Relaxed structures from a DFT study of an adlayer of NH3 on Co(0001)

They can include metastable forms and reference structures, such as a clean host or a free molecule. Learned potentials proposed many of the starting structures, and made any amorphous part.

A slab (Co64H3N, net moment 103.8 μB), relaxed in rev-vdW-DF2 with the first 32 atoms held:
68
Lattice="9.913 0 0 -4.9565 8.5849 0 0 0 22.5" pbc="T T F"
Co 0 1.431 6
Co 2.478 1.431 6
Co 4.957 1.431 6
Co 7.435 1.431 6
Co -1.239 3.577 6
Co 1.239 3.577 6
Co 3.717 3.577 6
Co 6.196 3.577 6
Co -2.478 5.723 6
Co 0 5.723 6
Co 2.478 5.723 6
Co 4.957 5.723 6
Co -3.717 7.87 6
Co -1.239 7.87 6
Co 1.239 7.87 6
Co 3.717 7.87 6
Co 1.239 0.715 8.001
Co 3.717 0.715 8.001
Co 6.196 0.715 8.001
Co 8.674 0.715 8.001
Co 0 2.862 8.001
Co 2.478 2.862 8.001
Co 4.957 2.862 8.001
Co 7.435 2.862 8.001
Co -1.239 5.008 8.001
Co 1.239 5.008 8.001
Co 3.717 5.008 8.001
Co 6.196 5.008 8.001
Co -2.478 7.154 8.001
Co 0 7.154 8.001
Co 2.478 7.154 8.001
Co 4.957 7.154 8.001
Co 0.009 1.426 10.04
Co 2.49 1.425 10.036
Co 4.963 1.423 10.035
Co 7.444 1.426 10.041
Co -1.23 3.571 10.041
Co 1.246 3.571 10.032
Co 6.208 3.57 10.031
Co -2.469 5.721 10.036
Co 0.01 5.722 10.037
Co -3.706 7.863 10.035
Co -1.23 7.864 10.043
Co 1.246 7.861 10.037
Co 3.726 7.867 10.032
Co 3.727 3.592 10.058
Co 2.505 5.708 10.06
Co 4.949 5.707 10.058
Co 1.246 0.711 11.984
Co 3.724 0.712 11.984
Co 6.202 0.711 11.984
Co 8.681 0.713 11.985
Co 2.475 2.843 11.964
Co 4.976 2.84 11.961
Co 0.006 2.857 11.985
Co 7.443 2.857 11.986
Co -1.233 5.005 11.984
Co 1.224 5.003 11.963
Co 6.222 5.003 11.964
Co -2.472 7.151 11.984
Co 0.007 7.15 11.987
Co 2.476 7.168 11.966
Co 4.972 7.168 11.961
Co 3.723 5.005 12.124
N 3.728 5.004 14.205
H 4.045 4.099 14.568
H 2.786 5.181 14.57
H 4.353 5.731 14.568

A slab (Co64H6N2, net moment 103.6 μB), relaxed in rev-vdW-DF2 with the first 32 atoms held:
72
Lattice="9.913 0 0 -4.9565 8.5849 0 0 0 22.5" pbc="T T F"
Co 0 1.431 6
Co 2.478 1.431 6
Co 4.957 1.431 6
Co 7.435 1.431 6
Co -1.239 3.577 6
Co 1.239 3.577 6
Co 3.717 3.577 6
Co 6.196 3.577 6
Co -2.478 5.723 6
Co 0 5.723 6
Co 2.478 5.723 6
Co 4.957 5.723 6
Co -3.717 7.87 6
Co -1.239 7.87 6
Co 1.239 7.87 6
Co 3.717 7.87 6
Co 1.239 0.715 8.001
Co 3.717 0.715 8.001
Co 6.196 0.715 8.001
Co 8.674 0.715 8.001
Co 0 2.862 8.001
Co 2.478 2.862 8.001
Co 4.957 2.862 8.001
Co 7.435 2.862 8.001
Co -1.239 5.008 8.001
Co 1.239 5.008 8.001
Co 3.717 5.008 8.001
Co 6.196 5.008 8.001
Co -2.478 7.154 8.001
Co 0 7.154 8.001
Co 2.478 7.154 8.001
Co 4.957 7.154 8.001
Co 0.007 1.427 10.031
Co 2.488 1.432 10.03
Co -1.23 3.569 10.03
Co 1.248 3.573 10.043
Co 3.722 3.57 10.037
Co 6.204 3.573 10.025
Co 0.013 5.717 10.028
Co 2.484 5.716 10.037
Co 4.963 5.718 10.031
Co -1.248 7.854 10.048
Co 3.728 7.866 10.026
Co 4.983 1.415 10.054
Co 7.427 1.416 10.056
Co -2.469 5.738 10.056
Co -3.692 7.856 10.058
Co 1.248 7.886 10.052
Co 0.014 7.134 11.95
Co 1.235 0.732 11.967
Co 3.71 0.726 11.95
Co 8.702 0.711 11.963
Co 0.004 2.859 11.987
Co 2.484 2.86 11.992
Co 4.951 2.876 11.965
Co 7.45 2.877 11.96
Co -1.221 4.987 11.965
Co 1.245 5.004 11.99
Co 3.721 5.003 11.988
Co 6.191 4.987 11.96
Co 2.494 7.134 11.965
Co 4.939 7.151 11.963
Co 6.203 0.715 12.111
Co -2.479 7.148 12.112
N 6.273 0.752 14.2
N -2.551 7.103 14.198
H 7.12 1.237 14.515
H -3.41 6.639 14.512
H 5.458 1.249 14.575
H -1.748 6.585 14.571
H -2.541 8.056 14.576
H 1.331 8.383 14.575

A slab (Co64H6N2, net moment 103.6 μB), relaxed in rev-vdW-DF2 with the first 32 atoms held:
72
Lattice="9.913 0 0 -4.9565 8.5849 0 0 0 22.5" pbc="T T F"
Co 0 1.431 6
Co 2.478 1.431 6
Co 4.957 1.431 6
Co 7.435 1.431 6
Co -1.239 3.577 6
Co 1.239 3.577 6
Co 3.717 3.577 6
Co 6.196 3.577 6
Co -2.478 5.723 6
Co 0 5.723 6
Co 2.478 5.723 6
Co 4.957 5.723 6
Co -3.717 7.87 6
Co -1.239 7.87 6
Co 1.239 7.87 6
Co 3.717 7.87 6
Co 1.239 0.715 8.001
Co 3.717 0.715 8.001
Co 6.196 0.715 8.001
Co 8.674 0.715 8.001
Co 0 2.862 8.001
Co 2.478 2.862 8.001
Co 4.957 2.862 8.001
Co 7.435 2.862 8.001
Co -1.239 5.008 8.001
Co 1.239 5.008 8.001
Co 3.717 5.008 8.001
Co 6.196 5.008 8.001
Co -2.478 7.154 8.001
Co 0 7.154 8.001
Co 2.478 7.154 8.001
Co 4.957 7.154 8.001
Co 0.011 1.427 10.03
Co 2.485 1.427 10.031
Co -1.231 3.571 10.025
Co 3.726 3.57 10.026
Co 6.204 3.575 10.031
Co -2.469 5.723 10.037
Co 4.966 5.722 10.037
Co -3.709 7.864 10.043
Co -1.235 7.86 10.03
Co 1.248 7.885 10.048
Co 3.73 7.861 10.028
Co 4.981 1.416 10.058
Co 7.427 1.415 10.056
Co 1.248 3.592 10.056
Co 0.027 5.709 10.054
Co 2.469 5.708 10.052
Co 2.503 7.152 11.949
Co 1.244 0.713 11.987
Co 3.701 0.711 11.966
Co 8.701 0.71 11.965
Co -0.006 2.841 11.96
Co 2.496 2.839 11.963
Co 4.951 2.878 11.964
Co 7.451 2.877 11.96
Co -1.254 5.005 11.965
Co 3.743 5.005 11.965
Co 6.201 5.007 11.988
Co -2.474 7.15 11.992
Co -0.013 7.155 11.951
Co 4.963 7.151 11.99
Co 6.2 0.719 12.112
Co 1.244 5.002 12.111
N 6.204 0.804 14.199
N 1.247 4.922 14.2
H 6.231 1.78 14.512
H 1.287 3.947 14.515
H 7.027 0.321 14.574
H 5.356 0.366 14.575
H 0.394 5.349 14.575
H 2.063 5.417 14.576

A slab (Co64H6N2, net moment 103.6 μB), relaxed in rev-vdW-DF2 with the first 32 atoms held:
72
Lattice="9.913 0 0 -4.9565 8.5849 0 0 0 22.5" pbc="T T F"
Co 0 1.431 6
Co 2.478 1.431 6
Co 4.957 1.431 6
Co 7.435 1.431 6
Co -1.239 3.577 6
Co 1.239 3.577 6
Co 3.717 3.577 6
Co 6.196 3.577 6
Co -2.478 5.723 6
Co 0 5.723 6
Co 2.478 5.723 6
Co 4.957 5.723 6
Co -3.717 7.87 6
Co -1.239 7.87 6
Co 1.239 7.87 6
Co 3.717 7.87 6
Co 1.239 0.715 8.001
Co 3.717 0.715 8.001
Co 6.196 0.715 8.001
Co 8.674 0.715 8.001
Co 0 2.862 8.001
Co 2.478 2.862 8.001
Co 4.957 2.862 8.001
Co 7.435 2.862 8.001
Co -1.239 5.008 8.001
Co 1.239 5.008 8.001
Co 3.717 5.008 8.001
Co 6.196 5.008 8.001
Co -2.478 7.154 8.001
Co 0 7.154 8.001
Co 2.478 7.154 8.001
Co 4.957 7.154 8.001
Co 2.487 1.423 10.024
Co 7.444 1.423 10.024
Co -2.471 5.715 10.032
Co 0.008 5.721 10.034
Co 2.486 5.715 10.032
Co 4.964 5.721 10.034
Co -3.712 7.863 10.036
Co -1.229 7.864 10.037
Co 1.245 7.863 10.036
Co 3.728 7.864 10.037
Co 0.009 1.444 10.056
Co 4.965 1.444 10.056
Co -1.214 3.566 10.052
Co 1.232 3.566 10.051
Co 3.743 3.566 10.052
Co 6.189 3.566 10.051
Co 2.484 2.855 11.946
Co 7.44 2.855 11.946
Co 1.255 0.692 11.966
Co 3.714 0.693 11.967
Co 6.212 0.692 11.966
Co 8.671 0.693 11.967
Co -1.244 5.022 11.966
Co 1.255 5.021 11.965
Co 3.712 5.022 11.966
Co 6.211 5.021 11.966
Co -2.473 7.149 11.988
Co 2.484 7.149 11.988
Co 0.005 7.151 11.988
Co 4.962 7.151 11.988
Co 0.004 2.858 12.108
Co 4.96 2.858 12.108
N 0.01 2.849 14.196
N 4.964 2.847 14.196
H 0.81 2.309 14.543
H 5.782 2.336 14.544
H 4.122 2.382 14.55
H -0.848 2.416 14.551
H 0.073 3.806 14.56
H 4.991 3.805 14.562

A slab (Co64H6N2, net moment 103.5 μB), relaxed in rev-vdW-DF2 with the first 32 atoms held:
72
Lattice="9.913 0 0 -4.9565 8.5849 0 0 0 22.5" pbc="T T F"
Co 0 1.431 6
Co 2.478 1.431 6
Co 4.957 1.431 6
Co 7.435 1.431 6
Co -1.239 3.577 6
Co 1.239 3.577 6
Co 3.717 3.577 6
Co 6.196 3.577 6
Co -2.478 5.723 6
Co 0 5.723 6
Co 2.478 5.723 6
Co 4.957 5.723 6
Co -3.717 7.87 6
Co -1.239 7.87 6
Co 1.239 7.87 6
Co 3.717 7.87 6
Co 1.239 0.715 8.001
Co 3.717 0.715 8.001
Co 6.196 0.715 8.001
Co 8.674 0.715 8.001
Co 0 2.862 8.001
Co 2.478 2.862 8.001
Co 4.957 2.862 8.001
Co 7.435 2.862 8.001
Co -1.239 5.008 8.001
Co 1.239 5.008 8.001
Co 3.717 5.008 8.001
Co 6.196 5.008 8.001
Co -2.478 7.154 8.001
Co 0 7.154 8.001
Co 2.478 7.154 8.001
Co 4.957 7.154 8.001
Co 0.007 1.422 10.032
Co 2.486 1.428 10.032
Co 4.965 1.423 10.032
Co 7.443 1.428 10.035
Co -1.234 3.57 10.036
Co 1.25 3.571 10.036
Co 3.723 3.57 10.036
Co 6.207 3.572 10.037
Co 0.009 5.715 10.023
Co 4.966 5.715 10.023
Co -2.469 5.737 10.057
Co 2.487 5.737 10.055
Co -3.692 7.859 10.052
Co -1.246 7.859 10.052
Co 1.265 7.859 10.052
Co 3.711 7.859 10.052
Co 0.006 7.147 11.946
Co 4.962 7.147 11.946
Co 1.234 0.731 11.964
Co 3.733 0.73 11.964
Co 6.191 0.729 11.967
Co 8.689 0.728 11.968
Co 0.005 2.857 11.987
Co 2.484 2.859 11.987
Co 4.963 2.857 11.987
Co 7.44 2.859 11.989
Co -1.222 4.986 11.967
Co 1.236 4.985 11.965
Co 3.734 4.984 11.965
Co 6.192 4.987 11.968
Co 2.482 7.149 12.108
Co -2.474 7.152 12.111
N 2.485 7.122 14.197
N -2.47 7.175 14.201
H 1.654 6.633 14.546
H 3.315 6.628 14.541
H -3.323 7.624 14.55
H -1.664 7.705 14.548
H -2.423 6.22 14.57
H 2.489 8.078 14.568

A slab (Co64H9N3, net moment 103.4 μB), relaxed in rev-vdW-DF2 with the first 32 atoms held:
76
Lattice="9.913 0 0 -4.9565 8.5849 0 0 0 22.5" pbc="T T F"
Co 0 1.431 6
Co 2.478 1.431 6
Co 4.957 1.431 6
Co 7.435 1.431 6
Co -1.239 3.577 6
Co 1.239 3.577 6
Co 3.717 3.577 6
Co 6.196 3.577 6
Co -2.478 5.723 6
Co 0 5.723 6
Co 2.478 5.723 6
Co 4.957 5.723 6
Co -3.717 7.87 6
Co -1.239 7.87 6
Co 1.239 7.87 6
Co 3.717 7.87 6
Co 1.239 0.715 8.001
Co 3.717 0.715 8.001
Co 6.196 0.715 8.001
Co 8.674 0.715 8.001
Co 0 2.862 8.001
Co 2.478 2.862 8.001
Co 4.957 2.862 8.001
Co 7.435 2.862 8.001
Co -1.239 5.008 8.001
Co 1.239 5.008 8.001
Co 3.717 5.008 8.001
Co 6.196 5.008 8.001
Co -2.478 7.154 8.001
Co 0 7.154 8.001
Co 2.478 7.154 8.001
Co 4.957 7.154 8.001
Co 0.006 1.425 10.023
Co 2.489 1.449 10.046
Co 4.982 1.414 10.046
Co -1.231 3.573 10.025
Co 6.204 3.575 10.021
Co 0.009 5.717 10.022
Co 2.484 5.719 10.024
Co 4.964 5.718 10.024
Co -1.251 7.855 10.045
Co 3.727 7.867 10.025
Co 7.427 1.417 10.056
Co 1.262 3.563 10.058
Co 3.708 3.56 10.053
Co -2.47 5.737 10.056
Co -3.691 7.857 10.053
Co 1.246 7.886 10.052
Co 3.722 0.712 11.943
Co 1.227 0.718 11.953
Co 8.704 0.711 11.962
Co -0.019 2.857 11.965
Co 4.972 2.872 11.953
Co 7.448 2.88 11.963
Co -1.22 4.986 11.966
Co 1.232 5.027 11.961
Co 3.731 5.022 11.962
Co 6.188 4.986 11.959
Co 0.011 7.136 11.951
Co 2.494 7.134 11.963
Co 4.94 7.151 11.964
Co 6.206 0.713 12.107
Co 2.481 2.866 12.108
Co -2.479 7.146 12.104
N 6.359 0.707 14.202
N 2.405 2.997 14.204
N -2.554 7.019 14.2
H 7.224 1.182 14.484
H 1.556 3.501 14.484
H -2.573 6.034 14.483
H -3.406 7.475 14.546
H 1.433 8.327 14.549
H 5.565 1.196 14.627
H 2.386 2.065 14.629
H 3.221 3.512 14.552
H -1.734 7.465 14.624

A slab (Co64H9N3, net moment 103.4 μB), relaxed in rev-vdW-DF2 with the first 32 atoms held:
76
Lattice="9.913 0 0 -4.9565 8.5849 0 0 0 22.5" pbc="T T F"
Co 0 1.431 6
Co 2.478 1.431 6
Co 4.957 1.431 6
Co 7.435 1.431 6
Co -1.239 3.577 6
Co 1.239 3.577 6
Co 3.717 3.577 6
Co 6.196 3.577 6
Co -2.478 5.723 6
Co 0 5.723 6
Co 2.478 5.723 6
Co 4.957 5.723 6
Co -3.717 7.87 6
Co -1.239 7.87 6
Co 1.239 7.87 6
Co 3.717 7.87 6
Co 1.239 0.715 8.001
Co 3.717 0.715 8.001
Co 6.196 0.715 8.001
Co 8.674 0.715 8.001
Co 0 2.862 8.001
Co 2.478 2.862 8.001
Co 4.957 2.862 8.001
Co 7.435 2.862 8.001
Co -1.239 5.008 8.001
Co 1.239 5.008 8.001
Co 3.717 5.008 8.001
Co 6.196 5.008 8.001
Co -2.478 7.154 8.001
Co 0 7.154 8.001
Co 2.478 7.154 8.001
Co 4.957 7.154 8.001
Co 0.007 1.429 10.022
Co 2.486 1.426 10.024
Co -1.232 3.572 10.025
Co 3.727 3.571 10.022
Co 6.201 3.572 10.025
Co -2.469 5.721 10.026
Co 2.466 5.71 10.045
Co -1.233 7.864 10.023
Co 1.249 7.887 10.046
Co 3.743 7.853 10.046
Co 4.979 1.417 10.057
Co 7.425 1.414 10.053
Co 1.247 3.591 10.055
Co 0.026 5.71 10.053
Co 4.963 5.74 10.052
Co -3.726 7.856 10.055
Co 2.482 7.151 11.944
Co 1.253 0.732 11.962
Co 3.698 0.713 11.964
Co 8.689 0.725 11.954
Co -0.007 2.838 11.959
Co 2.496 2.839 11.964
Co 4.947 2.88 11.961
Co 7.451 2.876 11.964
Co -1.256 5.007 11.966
Co 3.728 4.991 11.953
Co 6.21 4.986 11.965
Co -2.448 7.152 11.962
Co -0.011 7.156 11.954
Co 6.197 0.721 12.108
Co 1.238 5 12.104
Co 4.967 7.151 12.107
N 6.12 0.86 14.201
N 1.162 4.867 14.197
N 5.132 7.139 14.199
H 6.052 1.847 14.477
H 1.953 4.309 14.539
H 0.289 4.408 14.482
H 5.982 6.633 14.473
H 5.295 0.364 14.555
H 6.965 0.461 14.622
H 1.195 5.799 14.623
H 4.323 6.675 14.626
H 5.196 8.101 14.55

A slab (Co64H9N3, net moment 103.4 μB), relaxed in rev-vdW-DF2 with the first 32 atoms held:
76
Lattice="9.913 0 0 -4.9565 8.5849 0 0 0 22.5" pbc="T T F"
Co 0 1.431 6
Co 2.478 1.431 6
Co 4.957 1.431 6
Co 7.435 1.431 6
Co -1.239 3.577 6
Co 1.239 3.577 6
Co 3.717 3.577 6
Co 6.196 3.577 6
Co -2.478 5.723 6
Co 0 5.723 6
Co 2.478 5.723 6
Co 4.957 5.723 6
Co -3.717 7.87 6
Co -1.239 7.87 6
Co 1.239 7.87 6
Co 3.717 7.87 6
Co 1.239 0.715 8.001
Co 3.717 0.715 8.001
Co 6.196 0.715 8.001
Co 8.674 0.715 8.001
Co 0 2.862 8.001
Co 2.478 2.862 8.001
Co 4.957 2.862 8.001
Co 7.435 2.862 8.001
Co -1.239 5.008 8.001
Co 1.239 5.008 8.001
Co 3.717 5.008 8.001
Co 6.196 5.008 8.001
Co -2.478 7.154 8.001
Co 0 7.154 8.001
Co 2.478 7.154 8.001
Co 4.957 7.154 8.001
Co 2.485 1.429 10.022
Co 4.965 1.427 10.024
Co -1.234 3.572 10.025
Co 1.247 3.572 10.025
Co 6.205 3.571 10.022
Co 0.009 5.721 10.026
Co 4.945 5.71 10.045
Co -3.692 7.853 10.047
Co 1.245 7.864 10.023
Co 3.728 7.887 10.046
Co -0.009 1.414 10.053
Co 7.458 1.417 10.057
Co 3.725 3.591 10.055
Co -2.471 5.74 10.052
Co 2.504 5.71 10.054
Co -1.248 7.856 10.055
Co 4.96 7.151 11.944
Co 1.255 0.725 11.954
Co 3.731 0.732 11.962
Co 6.177 0.713 11.965
Co 2.472 2.838 11.959
Co 4.974 2.839 11.964
Co 0.016 2.876 11.964
Co 7.425 2.881 11.961
Co -1.224 4.985 11.964
Co 1.222 5.007 11.966
Co 6.206 4.991 11.953
Co 0.03 7.152 11.963
Co 2.467 7.156 11.954
Co 8.675 0.721 12.108
Co 3.716 5 12.104
Co -2.468 7.151 12.107
N 8.599 0.862 14.201
N 3.64 4.864 14.197
N -2.306 7.14 14.2
H 8.525 1.849 14.476
H 2.796 4.353 14.478
H 4.462 4.356 14.543
H -1.483 6.592 14.476
H -2.193 8.099 14.546
H 7.776 0.362 14.556
H 9.446 0.469 14.622
H 3.614 5.797 14.622
H -3.138 6.72 14.627

A slab (Co64H9N3, net moment 103.4 μB), relaxed in rev-vdW-DF2 with the first 32 atoms held:
76
Lattice="9.913 0 0 -4.9565 8.5849 0 0 0 22.5" pbc="T T F"
Co 0 1.431 6
Co 2.478 1.431 6
Co 4.957 1.431 6
Co 7.435 1.431 6
Co -1.239 3.577 6
Co 1.239 3.577 6
Co 3.717 3.577 6
Co 6.196 3.577 6
Co -2.478 5.723 6
Co 0 5.723 6
Co 2.478 5.723 6
Co 4.957 5.723 6
Co -3.717 7.87 6
Co -1.239 7.87 6
Co 1.239 7.87 6
Co 3.717 7.87 6
Co 1.239 0.715 8.001
Co 3.717 0.715 8.001
Co 6.196 0.715 8.001
Co 8.674 0.715 8.001
Co 0 2.862 8.001
Co 2.478 2.862 8.001
Co 4.957 2.862 8.001
Co 7.435 2.862 8.001
Co -1.239 5.008 8.001
Co 1.239 5.008 8.001
Co 3.717 5.008 8.001
Co 6.196 5.008 8.001
Co -2.478 7.154 8.001
Co 0 7.154 8.001
Co 2.478 7.154 8.001
Co 4.957 7.154 8.001
Co 0.009 1.43 10.032
Co 4.948 1.414 10.046
Co 7.439 1.43 10.023
Co -1.231 3.572 10.032
Co 1.245 3.57 10.032
Co 3.719 3.574 10.02
Co 0.003 5.72 10.023
Co 4.98 5.71 10.048
Co -3.714 7.87 10.02
Co -1.229 7.885 10.046
Co 1.263 7.856 10.047
Co 2.5 1.419 10.058
Co 6.205 3.59 10.05
Co -2.485 5.709 10.05
Co 2.486 5.74 10.053
Co 3.706 7.854 10.053
Co 6.208 0.73 11.949
Co 4.957 2.86 11.947
Co -0.007 7.136 11.948
Co -2.477 7.155 11.947
Co 1.22 0.715 11.967
Co 8.686 0.731 11.967
Co 7.45 2.839 11.965
Co 0.006 2.859 11.994
Co 2.469 2.879 11.966
Co -1.212 5.006 11.965
Co 1.232 4.99 11.967
Co 3.714 4.988 11.952
Co 4.972 7.167 11.952
Co 3.718 0.715 12.104
Co 6.204 5.003 12.104
Co 2.481 7.152 12.106
N 3.655 0.752 14.204
N 6.299 4.948 14.203
N 2.472 7.154 14.201
H 2.82 1.26 14.518
H 7.156 4.467 14.499
H 1.613 6.71 14.545
H 2.522 8.118 14.55
H 4.488 1.224 14.572
H 5.489 4.442 14.578
H 6.307 5.902 14.579
H 3.276 6.632 14.562
H -1.337 8.38 14.572

A slab (Co64H12N4, net moment 103.3 μB), relaxed in rev-vdW-DF2 with the first 32 atoms held:
80
Lattice="9.913 0 0 -4.9565 8.5849 0 0 0 22.5" pbc="T T F"
Co 0 1.431 6
Co 2.478 1.431 6
Co 4.957 1.431 6
Co 7.435 1.431 6
Co -1.239 3.577 6
Co 1.239 3.577 6
Co 3.717 3.577 6
Co 6.196 3.577 6
Co -2.478 5.723 6
Co 0 5.723 6
Co 2.478 5.723 6
Co 4.957 5.723 6
Co -3.717 7.87 6
Co -1.239 7.87 6
Co 1.239 7.87 6
Co 3.717 7.87 6
Co 1.239 0.715 8.001
Co 3.717 0.715 8.001
Co 6.196 0.715 8.001
Co 8.674 0.715 8.001
Co 0 2.862 8.001
Co 2.478 2.862 8.001
Co 4.957 2.862 8.001
Co 7.435 2.862 8.001
Co -1.239 5.008 8.001
Co 1.239 5.008 8.001
Co 3.717 5.008 8.001
Co 6.196 5.008 8.001
Co -2.478 7.154 8.001
Co 0 7.154 8.001
Co 2.478 7.154 8.001
Co 4.957 7.154 8.001
Co 0.025 1.419 10.047
Co 2.47 1.42 10.046
Co 4.981 1.419 10.047
Co 7.427 1.42 10.046
Co -1.232 3.566 10.017
Co 1.246 3.59 10.047
Co 3.725 3.566 10.017
Co 6.203 3.59 10.047
Co -2.487 5.711 10.046
Co 0.024 5.713 10.047
Co 2.47 5.711 10.046
Co 4.981 5.713 10.047
Co -3.71 7.883 10.047
Co -1.233 7.859 10.017
Co 1.247 7.883 10.047
Co 3.724 7.859 10.017
Co 3.724 0.709 11.952
Co 8.68 0.709 11.952
Co -0.015 2.856 11.951
Co 2.505 2.86 11.952
Co 4.942 2.856 11.951
Co 7.461 2.86 11.952
Co -1.236 5.001 11.952
Co 3.72 5.001 11.952
Co -2.454 7.146 11.952
Co 2.502 7.146 11.952
Co -0.018 7.155 11.951
Co 4.939 7.155 11.951
Co 1.246 0.713 12.096
Co 6.202 0.713 12.096
Co 1.239 5.006 12.096
Co 6.196 5.006 12.096
N 1.299 0.707 14.203
N 6.256 0.707 14.203
N 1.193 5.002 14.203
N 6.15 5.002 14.203
H 0.531 4.288 14.528
H 5.488 4.288 14.528
H -2.989 8.581 14.522
H 1.967 8.58 14.522
H 0.369 0.496 14.579
H 5.325 0.496 14.579
H 1.607 1.621 14.555
H 6.564 1.621 14.555
H 2.127 4.798 14.575
H 7.084 4.797 14.575
H 0.882 5.915 14.554
H 5.84 5.915 14.554

A slab (Co64H12N4, net moment 103.5 μB), relaxed in rev-vdW-DF2 with the first 32 atoms held:
80
Lattice="9.913 0 0 -4.9565 8.5849 0 0 0 22.5" pbc="T T F"
Co 0 1.431 6
Co 2.478 1.431 6
Co 4.957 1.431 6
Co 7.435 1.431 6
Co -1.239 3.577 6
Co 1.239 3.577 6
Co 3.717 3.577 6
Co 6.196 3.577 6
Co -2.478 5.723 6
Co 0 5.723 6
Co 2.478 5.723 6
Co 4.957 5.723 6
Co -3.717 7.87 6
Co -1.239 7.87 6
Co 1.239 7.87 6
Co 3.717 7.87 6
Co 1.239 0.715 8.001
Co 3.717 0.715 8.001
Co 6.196 0.715 8.001
Co 8.674 0.715 8.001
Co 0 2.862 8.001
Co 2.478 2.862 8.001
Co 4.957 2.862 8.001
Co 7.435 2.862 8.001
Co -1.239 5.008 8.001
Co 1.239 5.008 8.001
Co 3.717 5.008 8.001
Co 6.196 5.008 8.001
Co -2.478 7.154 8.001
Co 0 7.154 8.001
Co 2.478 7.154 8.001
Co 4.957 7.154 8.001
Co -0.005 1.421 10.047
Co 2.497 1.42 10.047
Co 4.951 1.421 10.046
Co 7.454 1.42 10.046
Co -1.232 3.573 10.018
Co 1.246 3.587 10.047
Co 3.724 3.573 10.018
Co 6.202 3.587 10.046
Co -2.483 5.714 10.047
Co 0.019 5.712 10.047
Co 2.473 5.713 10.048
Co 4.975 5.713 10.047
Co -3.711 7.866 10.021
Co -1.233 7.879 10.047
Co 1.246 7.866 10.018
Co 3.724 7.879 10.047
Co 1.244 0.713 11.956
Co 6.2 0.713 11.953
Co 0.004 2.86 11.955
Co 2.484 2.859 11.955
Co 4.962 2.859 11.953
Co 7.44 2.858 11.953
Co -1.235 5.004 11.954
Co 3.721 5.004 11.955
Co -2.473 7.152 11.957
Co 0.006 7.152 11.955
Co 2.482 7.152 11.955
Co 4.961 7.151 11.957
Co 3.722 0.714 12.096
Co 8.677 0.714 12.096
Co 1.243 5.006 12.099
Co 6.199 5.005 12.096
N 3.732 0.715 14.2
N 8.678 0.715 14.2
N 1.243 5.006 14.205
N 6.201 4.995 14.2
H 4.543 0.188 14.544
H 9.477 0.17 14.545
H 3.786 1.679 14.548
H 8.753 1.677 14.549
H 6.992 4.438 14.544
H 5.326 4.587 14.548
H 2.873 0.277 14.551
H 7.809 0.296 14.55
H 1.33 4.045 14.554
H 0.366 5.412 14.551
H 2.032 5.562 14.554
H 6.288 5.955 14.552

A slab (Co64H12N4, net moment 103.3 μB), relaxed in rev-vdW-DF2 with the first 32 atoms held:
80
Lattice="9.913 0 0 -4.9565 8.5849 0 0 0 22.5" pbc="T T F"
Co 0 1.431 6
Co 2.478 1.431 6
Co 4.957 1.431 6
Co 7.435 1.431 6
Co -1.239 3.577 6
Co 1.239 3.577 6
Co 3.717 3.577 6
Co 6.196 3.577 6
Co -2.478 5.723 6
Co 0 5.723 6
Co 2.478 5.723 6
Co 4.957 5.723 6
Co -3.717 7.87 6
Co -1.239 7.87 6
Co 1.239 7.87 6
Co 3.717 7.87 6
Co 1.239 0.715 8.001
Co 3.717 0.715 8.001
Co 6.196 0.715 8.001
Co 8.674 0.715 8.001
Co 0 2.862 8.001
Co 2.478 2.862 8.001
Co 4.957 2.862 8.001
Co 7.435 2.862 8.001
Co -1.239 5.008 8.001
Co 1.239 5.008 8.001
Co 3.717 5.008 8.001
Co 6.196 5.008 8.001
Co -2.478 7.154 8.001
Co 0 7.154 8.001
Co 2.478 7.154 8.001
Co 4.957 7.154 8.001
Co 0.025 1.419 10.047
Co 2.47 1.42 10.046
Co 4.981 1.419 10.047
Co 7.426 1.42 10.046
Co -1.232 3.566 10.017
Co 1.246 3.59 10.047
Co 3.725 3.566 10.017
Co 6.203 3.59 10.047
Co -2.487 5.71 10.046
Co 0.024 5.713 10.047
Co 2.47 5.71 10.046
Co 4.981 5.713 10.047
Co -3.71 7.883 10.047
Co -1.233 7.859 10.017
Co 1.247 7.883 10.046
Co 3.724 7.859 10.017
Co 3.724 0.709 11.952
Co 8.68 0.709 11.952
Co -0.015 2.856 11.951
Co 2.505 2.86 11.952
Co 4.942 2.856 11.951
Co 7.462 2.86 11.952
Co -1.237 5.001 11.952
Co 3.72 5.001 11.952
Co -2.454 7.146 11.952
Co 2.502 7.146 11.951
Co -0.018 7.155 11.951
Co 4.939 7.155 11.951
Co 1.246 0.713 12.096
Co 6.203 0.713 12.096
Co 1.239 5.006 12.097
Co 6.195 5.006 12.096
N 1.306 0.71 14.203
N 6.262 0.709 14.203
N 1.185 5.006 14.204
N 6.142 5.004 14.204
H 1.674 1.603 14.549
H 6.625 1.604 14.55
H 0.576 4.247 14.531
H 5.522 4.254 14.53
H 0.804 5.896 14.546
H 5.776 5.899 14.548
H -3.028 8.544 14.524
H 1.931 8.546 14.524
H 0.365 0.561 14.585
H 5.322 0.554 14.584
H 2.129 4.874 14.582
H 7.085 4.856 14.581
